Relaxed structures from a DFT study of AlMe3 adsorbed on Si(111), with one Cl on each top Si atom

They can include metastable forms and reference structures, such as a clean host or a free molecule. Learned potentials proposed many of the starting structures, and made any amorphous part.

A slab (AlC3Cl9H18Si54), relaxed in r2SCAN+rVV10 with the first 27 atoms held:
85
Lattice="11.531 0 0 -5.7655 9.9862 0 0 0 32" pbc="T T F"
H 1.921 1.11 5
H 5.765 1.11 5
H 9.609 1.11 5
H 0 4.439 5
H 3.843 4.439 5
H 7.687 4.439 5
H -1.922 7.767 5
H 1.921 7.767 5
H 5.765 7.767 5
Si 1.922 1.11 6.495
Si 5.766 1.11 6.495
Si 9.609 1.11 6.495
Si 0 4.438 6.495
Si 3.844 4.438 6.495
Si 7.687 4.438 6.495
Si -1.922 7.767 6.495
Si 1.922 7.767 6.495
Si 5.766 7.767 6.495
Si 0 0 7.28
Si 3.844 0 7.28
Si 7.687 0 7.28
Si -1.922 3.329 7.28
Si 1.922 3.329 7.28
Si 5.766 3.329 7.28
Si -3.844 6.657 7.28
Si 0 6.657 7.28
Si 3.844 6.657 7.28
Si 0.001 0 9.629
Si 3.843 0 9.629
Si 7.688 0 9.628
Si -1.921 3.329 9.629
Si 1.923 3.329 9.629
Si 5.765 3.329 9.629
Si -3.844 6.657 9.629
Si 0 6.656 9.629
Si 3.844 6.656 9.629
Si 0.002 2.219 10.416
Si 3.845 2.219 10.417
Si 7.688 2.219 10.413
Si -1.922 5.547 10.418
Si 1.923 5.547 10.417
Si 5.766 5.548 10.418
Si -3.843 8.876 10.418
Si 0 8.876 10.413
Si 3.845 8.876 10.412
Si 0.004 2.22 12.771
Si 3.843 2.22 12.773
Si 7.688 2.221 12.767
Si -1.923 5.547 12.774
Si 1.923 5.546 12.773
Si 5.767 5.548 12.775
Si -3.844 8.875 12.774
Si -0.003 8.874 12.768
Si 3.846 8.875 12.767
Si 1.924 1.107 13.546
Si 5.768 1.107 13.534
Si 9.611 1.109 13.53
Si 0 4.439 13.546
Si 3.846 4.438 13.546
Si 7.688 4.437 13.547
Si -1.922 7.765 13.544
Si 1.922 7.769 13.533
Si 5.765 7.766 13.547
Cl 1.925 1.106 15.607
Cl 5.772 1.112 15.6
Cl 9.612 1.107 15.595
Cl 0 4.439 15.607
Cl 3.846 4.437 15.608
Cl 7.686 4.425 15.608
Cl -1.912 7.77 15.604
Cl 1.927 7.768 15.6
Cl 5.753 7.769 15.608
H 8.176 2.268 17.953
H 4.149 9.303 17.989
H 0.039 7.872 18.145
H -0.843 9.404 18.131
H 6.48 2.267 18.437
H 3.295 7.815 18.402
Al 1.678 9.843 18.532
C 7.453 1.812 18.635
C -0.015 8.865 18.598
C 3.378 8.879 18.638
H 7.752 2.123 19.643
H -0.3 8.711 19.647
H 3.771 8.948 19.66

A slab (AlC3Cl9H18Si54), relaxed in r2SCAN+rVV10 with the first 27 atoms held:
85
Lattice="11.531 0 0 -5.7655 9.9862 0 0 0 32" pbc="T T F"
H 1.921 1.11 5
H 5.765 1.11 5
H 9.609 1.11 5
H 0 4.439 5
H 3.843 4.439 5
H 7.687 4.439 5
H -1.922 7.767 5
H 1.921 7.767 5
H 5.765 7.767 5
Si 1.922 1.11 6.495
Si 5.766 1.11 6.495
Si 9.609 1.11 6.495
Si 0 4.438 6.495
Si 3.844 4.438 6.495
Si 7.687 4.438 6.495
Si -1.922 7.767 6.495
Si 1.922 7.767 6.495
Si 5.766 7.767 6.495
Si 0 0 7.28
Si 3.844 0 7.28
Si 7.687 0 7.28
Si -1.922 3.329 7.28
Si 1.922 3.329 7.28
Si 5.766 3.329 7.28
Si -3.844 6.657 7.28
Si 0 6.657 7.28
Si 3.844 6.657 7.28
Si 7.688 -0.001 9.629
Si -1.922 3.328 9.629
Si 1.922 3.328 9.628
Si 5.767 3.329 9.629
Si -3.844 6.656 9.628
Si 0 6.657 9.628
Si 3.844 6.657 9.629
Si -5.765 9.984 9.628
Si -1.921 9.985 9.628
Si 0.001 2.217 10.411
Si 3.846 2.218 10.412
Si 7.688 2.218 10.418
Si -1.922 5.547 10.416
Si 1.922 5.547 10.413
Si 5.766 5.547 10.417
Si -3.843 8.875 10.415
Si 0.001 8.875 10.417
Si 3.844 8.876 10.417
Si -0.001 2.216 12.764
Si 3.848 2.217 12.766
Si 7.689 2.217 12.774
Si -1.923 5.548 12.771
Si 1.922 5.549 12.767
Si 5.767 5.548 12.773
Si -3.843 8.873 12.77
Si 0.002 8.875 12.772
Si 3.844 8.876 12.773
Si 1.924 1.109 13.529
Si 5.767 1.107 13.545
Si 9.611 1.108 13.546
Si 0.001 4.435 13.529
Si 3.843 4.436 13.533
Si 7.688 4.435 13.545
Si -1.919 7.766 13.544
Si 1.924 7.765 13.545
Si 5.766 7.767 13.545
Cl 1.932 1.104 15.595
Cl 5.755 1.106 15.605
Cl 9.626 1.115 15.606
Cl -0.001 4.423 15.594
Cl 3.838 4.439 15.599
Cl 7.687 4.434 15.607
Cl -1.919 7.767 15.605
Cl 1.928 7.756 15.605
Cl 5.77 7.77 15.606
H 1.412 5.643 17.944
H 4.427 2.544 18.015
H 0.191 1.36 18.1
H -0.591 2.938 18.233
H 3.48 1.076 18.279
H 3.1 5.53 18.442
Al 1.979 3.187 18.521
C 3.611 2.112 18.601
C 0.226 2.322 18.617
C 2.098 5.138 18.63
H 3.968 2.077 19.638
H 1.812 5.465 19.637
H -0.011 2.113 19.668

A slab (AlC3Cl9H18Si54), relaxed in r2SCAN+rVV10 with the first 27 atoms held:
85
Lattice="11.531 0 0 -5.7655 9.9862 0 0 0 32" pbc="T T F"
H 1.921 1.11 5
H 5.765 1.11 5
H 9.609 1.11 5
H 0 4.439 5
H 3.843 4.439 5
H 7.687 4.439 5
H -1.922 7.767 5
H 1.921 7.767 5
H 5.765 7.767 5
Si 1.922 1.11 6.495
Si 5.766 1.11 6.495
Si 9.609 1.11 6.495
Si 0 4.438 6.495
Si 3.844 4.438 6.495
Si 7.687 4.438 6.495
Si -1.922 7.767 6.495
Si 1.922 7.767 6.495
Si 5.766 7.767 6.495
Si 0 0 7.28
Si 3.844 0 7.28
Si 7.687 0 7.28
Si -1.922 3.329 7.28
Si 1.922 3.329 7.28
Si 5.766 3.329 7.28
Si -3.844 6.657 7.28
Si 0 6.657 7.28
Si 3.844 6.657 7.28
Si 3.843 0 9.629
Si 1.922 3.327 9.628
Si 5.765 3.328 9.629
Si 9.609 3.327 9.628
Si -0.001 6.658 9.628
Si 3.844 6.658 9.628
Si 7.686 6.657 9.629
Si -5.764 9.983 9.628
Si 1.922 9.985 9.629
Si 0 2.216 10.411
Si 3.844 2.219 10.417
Si 7.687 2.217 10.415
Si -1.922 5.547 10.412
Si 1.922 5.547 10.412
Si 5.764 5.547 10.417
Si -3.842 8.875 10.418
Si -0.001 8.876 10.416
Si 3.844 8.877 10.417
Si 0.002 2.213 12.765
Si 3.844 2.219 12.773
Si 7.686 2.217 12.77
Si 5.763 5.549 12.772
Si -1.929 5.55 12.767
Si 1.927 5.553 12.766
Si -3.842 8.875 12.775
Si 0 8.877 12.771
Si 3.846 8.879 12.773
Si 1.924 1.108 13.545
Si 5.765 1.109 13.545
Si 9.609 1.112 13.545
Si 0 4.438 13.51
Si 3.843 4.437 13.546
Si 7.684 4.435 13.539
Si -1.919 7.765 13.547
Si 1.924 7.77 13.54
Si 5.767 7.767 13.546
Cl 1.921 1.11 15.604
Cl 5.766 1.106 15.605
Cl 9.613 1.118 15.607
Cl 0.02 4.393 15.586
Cl 3.832 4.44 15.608
Cl 7.692 4.436 15.597
Cl -1.91 7.742 15.609
Cl 1.917 7.759 15.599
Cl 5.767 7.765 15.607
H -2.515 5.534 18.147
H 0.309 2.193 18.191
H 1.839 3.079 18.166
H 0.323 7.207 18.202
H 9.024 3.771 18.29
H 1.857 6.333 18.307
Al -0.12 4.7 18.621
C 0.866 3.009 18.66
C -2.074 4.692 18.689
C 0.846 6.397 18.717
H 1.062 2.7 19.694
H -2.42 4.779 19.726
H 0.952 6.712 19.762

A slab (AlC3Cl9H18Si54), relaxed in r2SCAN+rVV10 with the first 27 atoms held:
85
Lattice="11.531 0 0 -5.7655 9.9862 0 0 0 32" pbc="T T F"
H 1.921 1.11 5
H 5.765 1.11 5
H 9.609 1.11 5
H 0 4.439 5
H 3.843 4.439 5
H 7.687 4.439 5
H -1.922 7.767 5
H 1.921 7.767 5
H 5.765 7.767 5
Si 1.922 1.11 6.495
Si 5.766 1.11 6.495
Si 9.609 1.11 6.495
Si 0 4.438 6.495
Si 3.844 4.438 6.495
Si 7.687 4.438 6.495
Si -1.922 7.767 6.495
Si 1.922 7.767 6.495
Si 5.766 7.767 6.495
Si 0 0 7.28
Si 3.844 0 7.28
Si 7.687 0 7.28
Si -1.922 3.329 7.28
Si 1.922 3.329 7.28
Si 5.766 3.329 7.28
Si -3.844 6.657 7.28
Si 0 6.657 7.28
Si 3.844 6.657 7.28
Si 0.001 0 9.629
Si -1.92 3.329 9.629
Si 1.922 3.329 9.628
Si 5.766 3.329 9.628
Si -3.842 6.658 9.628
Si 0 6.657 9.628
Si 3.844 6.658 9.628
Si -1.922 9.985 9.628
Si 1.923 9.985 9.629
Si 0.002 2.218 10.416
Si 3.845 2.218 10.412
Si 7.689 2.218 10.412
Si -1.92 5.548 10.415
Si 1.922 5.548 10.415
Si 5.767 5.548 10.412
Si -3.843 8.876 10.417
Si 0.001 8.876 10.416
Si 3.846 8.876 10.417
Si 0.003 2.218 12.772
Si 3.843 2.218 12.766
Si 7.692 2.216 12.766
Si -1.919 5.548 12.771
Si 1.92 5.549 12.771
Si 5.767 5.55 12.765
Si -3.843 8.876 12.773
Si 0.001 8.875 12.772
Si 3.846 8.875 12.773
Si 1.925 1.109 13.545
Si 5.768 1.111 13.532
Si 9.613 1.108 13.543
Si 0.001 4.436 13.544
Si 3.845 4.438 13.529
Si 7.688 4.436 13.53
Si -1.921 7.767 13.544
Si 1.924 7.768 13.544
Si 5.768 7.766 13.546
Cl 1.937 1.11 15.606
Cl 5.766 1.11 15.599
Cl 9.605 1.115 15.602
Cl -0.001 4.435 15.605
Cl 3.847 4.438 15.592
Cl 7.69 4.438 15.597
Cl -1.919 7.766 15.606
Cl 1.925 7.77 15.606
Cl 5.773 7.753 15.606
H 3.625 2.579 17.923
H 5.249 5.604 17.981
H 7.725 1.272 18.108
H 8.596 2.81 18.151
H 6.97 5.636 18.373
H 4.489 1.141 18.467
Al 6.06 3.208 18.523
C 4.376 2.215 18.63
C 7.765 2.252 18.59
C 6.017 5.162 18.622
H 8.034 2.07 19.638
H 3.938 2.343 19.627
H 5.769 5.467 19.646

A slab (AlC3Cl9H18Si54), relaxed in r2SCAN+rVV10 with the first 27 atoms held:
85
Lattice="11.531 0 0 -5.7655 9.9862 0 0 0 32" pbc="T T F"
H 1.921 1.11 5
H 5.765 1.11 5
H 9.609 1.11 5
H 0 4.439 5
H 3.843 4.439 5
H 7.687 4.439 5
H -1.922 7.767 5
H 1.921 7.767 5
H 5.765 7.767 5
Si 1.922 1.11 6.495
Si 5.766 1.11 6.495
Si 9.609 1.11 6.495
Si 0 4.438 6.495
Si 3.844 4.438 6.495
Si 7.687 4.438 6.495
Si -1.922 7.767 6.495
Si 1.922 7.767 6.495
Si 5.766 7.767 6.495
Si 0 0 7.28
Si 3.844 0 7.28
Si 7.687 0 7.28
Si -1.922 3.329 7.28
Si 1.922 3.329 7.28
Si 5.766 3.329 7.28
Si -3.844 6.657 7.28
Si 0 6.657 7.28
Si 3.844 6.657 7.28
Si -1.923 3.33 9.63
Si 1.923 3.327 9.628
Si 5.767 3.328 9.628
Si -3.842 6.657 9.628
Si 0 6.657 9.627
Si 3.844 6.657 9.628
Si -5.762 9.985 9.63
Si -1.921 9.984 9.627
Si 1.92 9.983 9.63
Si -0.001 2.219 10.412
Si 3.846 2.217 10.413
Si 7.688 2.216 10.415
Si -1.921 5.549 10.418
Si 1.923 5.546 10.412
Si 5.767 5.547 10.413
Si -3.84 8.875 10.417
Si -0.001 8.873 10.418
Si 3.846 8.876 10.414
Si -0.002 2.22 12.768
Si 3.847 2.218 12.768
Si 7.687 2.214 12.771
Si 1.924 5.547 12.766
Si 5.766 5.546 12.768
Si -1.921 5.569 12.772
Si -3.821 8.865 12.771
Si -0.016 8.863 12.772
Si 3.846 8.876 12.77
Si 1.921 1.104 13.522
Si 5.766 1.097 13.535
Si 9.611 1.108 13.542
Si -0.004 4.442 13.529
Si 3.845 4.436 13.538
Si 7.694 4.437 13.524
Si 1.921 7.768 13.53
Si 5.775 7.77 13.529
Si -1.919 7.766 13.619
C -1.924 7.765 15.506
Cl 1.92 1.102 15.591
Cl 5.758 1.07 15.604
Cl 9.613 1.107 15.604
Cl 3.847 4.435 15.602
Cl 7.699 4.438 15.594
Cl -0.003 4.457 15.599
Cl 1.909 7.764 15.593
Cl 5.791 7.765 15.601
H -2.795 7.207 15.858
H -1.007 7.292 15.867
H -1.971 8.797 15.862
H -1.865 5.298 17.927
H -4.062 9.122 18.02
H 3.068 0.23 18.297
H 8.023 5.747 18.405
Al -1.948 7.778 18.549
C -2.449 5.907 18.622
C -3.165 9.285 18.623
Cl 0.125 8.209 18.65
H -2.257 5.505 19.622
H -3.504 9.442 19.653

A slab (AlC3Cl9H18Si54), relaxed in r2SCAN+rVV10 with the first 27 atoms held:
85
Lattice="11.531 0 0 -5.7655 9.9862 0 0 0 32" pbc="T T F"
H 1.921 1.11 5
H 5.765 1.11 5
H 9.609 1.11 5
H 0 4.439 5
H 3.843 4.439 5
H 7.687 4.439 5
H -1.922 7.767 5
H 1.921 7.767 5
H 5.765 7.767 5
Si 1.922 1.11 6.495
Si 5.766 1.11 6.495
Si 9.609 1.11 6.495
Si 0 4.438 6.495
Si 3.844 4.438 6.495
Si 7.687 4.438 6.495
Si -1.922 7.767 6.495
Si 1.922 7.767 6.495
Si 5.766 7.767 6.495
Si 0 0 7.28
Si 3.844 0 7.28
Si 7.687 0 7.28
Si -1.922 3.329 7.28
Si 1.922 3.329 7.28
Si 5.766 3.329 7.28
Si -3.844 6.657 7.28
Si 0 6.657 7.28
Si 3.844 6.657 7.28
Si -1.921 3.328 9.628
Si 1.922 3.328 9.628
Si 5.766 3.332 9.629
Si -3.845 6.659 9.628
Si 0.001 6.657 9.628
Si 3.845 6.659 9.628
Si -5.765 9.984 9.628
Si -1.923 9.983 9.629
Si 1.926 9.983 9.63
Si 0.001 2.217 10.415
Si 3.846 2.217 10.411
Si 7.688 2.218 10.411
Si -1.921 5.548 10.412
Si 1.924 5.547 10.414
Si 5.766 5.55 10.419
Si -3.843 8.876 10.42
Si 0.002 8.876 10.414
Si 3.847 8.875 10.422
Si 0.001 2.218 12.771
Si 3.845 2.216 12.766
Si 7.687 2.216 12.766
Si -1.921 5.549 12.767
Si 1.922 5.547 12.77
Si 5.758 5.579 12.773
Si -3.866 8.864 12.773
Si 0.004 8.872 12.77
Si 3.866 8.863 12.776
Si 1.925 1.101 13.529
Si 5.766 1.105 13.534
Si 9.609 1.102 13.531
Si 0 4.437 13.54
Si 3.851 4.436 13.527
Si 7.675 4.442 13.509
Si -1.927 7.772 13.528
Si 1.932 7.769 13.537
Si 5.767 7.771 13.636
C 5.78 7.768 15.511
Cl 1.929 1.102 15.599
Cl 5.774 1.109 15.598
Cl 9.607 1.106 15.601
Cl 0.001 4.44 15.604
Cl 3.856 4.445 15.596
Cl 7.697 4.437 15.594
Cl -1.921 7.761 15.598
Cl 1.948 7.76 15.603
H 4.915 7.232 15.902
H 6.688 7.282 15.874
H 5.758 8.79 15.892
H 5.334 2.811 18.095
H 7.088 2.619 18.232
H -3.557 7.045 18.153
H -2.614 5.552 18.268
C 6.22 3.14 18.642
Al 6.412 5.067 18.586
C -3.473 6.089 18.675
Cl 4.617 6.196 18.662
H 6.097 2.804 19.677
H -3.242 6.325 19.72

A slab (AlC3Cl9H18Si54), relaxed in r2SCAN+rVV10 with the first 27 atoms held:
85
Lattice="11.531 0 0 -5.7655 9.9862 0 0 0 32" pbc="T T F"
H 1.921 1.11 5
H 5.765 1.11 5
H 9.609 1.11 5
H 0 4.439 5
H 3.843 4.439 5
H 7.687 4.439 5
H -1.922 7.767 5
H 1.921 7.767 5
H 5.765 7.767 5
Si 1.922 1.11 6.495
Si 5.766 1.11 6.495
Si 9.609 1.11 6.495
Si 0 4.438 6.495
Si 3.844 4.438 6.495
Si 7.687 4.438 6.495
Si -1.922 7.767 6.495
Si 1.922 7.767 6.495
Si 5.766 7.767 6.495
Si 0 0 7.28
Si 3.844 0 7.28
Si 7.687 0 7.28
Si -1.922 3.329 7.28
Si 1.922 3.329 7.28
Si 5.766 3.329 7.28
Si -3.844 6.657 7.28
Si 0 6.657 7.28
Si 3.844 6.657 7.28
Si 0 0.001 9.628
Si 3.845 0 9.628
Si 7.685 0.003 9.63
Si -1.924 3.33 9.628
Si 1.923 3.329 9.628
Si 5.77 3.328 9.628
Si -3.842 6.654 9.628
Si -0.003 6.655 9.63
Si 3.847 6.654 9.63
Si -0.001 2.22 10.411
Si 3.847 2.22 10.412
Si 7.69 2.22 10.424
Si -1.923 5.546 10.423
Si 1.923 5.548 10.414
Si 5.77 5.544 10.418
Si -3.843 8.875 10.409
Si 0.001 8.874 10.416
Si 3.842 8.876 10.408
Si 0 2.223 12.766
Si 3.851 2.224 12.767
Si 7.69 2.247 12.78
Si -1.944 5.536 12.778
Si 1.924 5.548 12.769
Si 5.795 5.529 12.772
Si -3.832 8.882 12.763
Si 0.001 8.877 12.772
Si 3.84 8.88 12.762
Si 1.926 1.116 13.526
Si 5.776 1.112 13.532
Si 9.607 1.112 13.53
Si -0.004 4.445 13.532
Si 3.853 4.447 13.531
Si -1.919 7.759 13.537
Si 1.923 7.766 13.54
Si 5.769 7.763 13.493
Si 7.693 4.438 13.644
C 7.692 4.431 15.518
Cl 1.923 1.107 15.589
Cl 5.771 1.109 15.601
Cl 9.621 1.093 15.602
Cl -0.005 4.44 15.6
Cl 3.854 4.44 15.601
Cl 5.725 7.728 15.581
Cl -1.95 7.757 15.604
Cl 1.927 7.762 15.603
H 6.797 3.934 15.895
H 8.57 3.903 15.892
H 7.711 5.45 15.907
H 4.021 6.78 18.141
H 3.686 8.515 18.211
H 0.61 0.64 18.284
H -3.546 9.884 18.322
Cl 7.498 6.432 18.636
Al 6.174 8.092 18.593
C 4.274 7.709 18.657
C -4.549 9.846 18.75
H 3.941 7.602 19.694
H 1.312 0.122 19.809
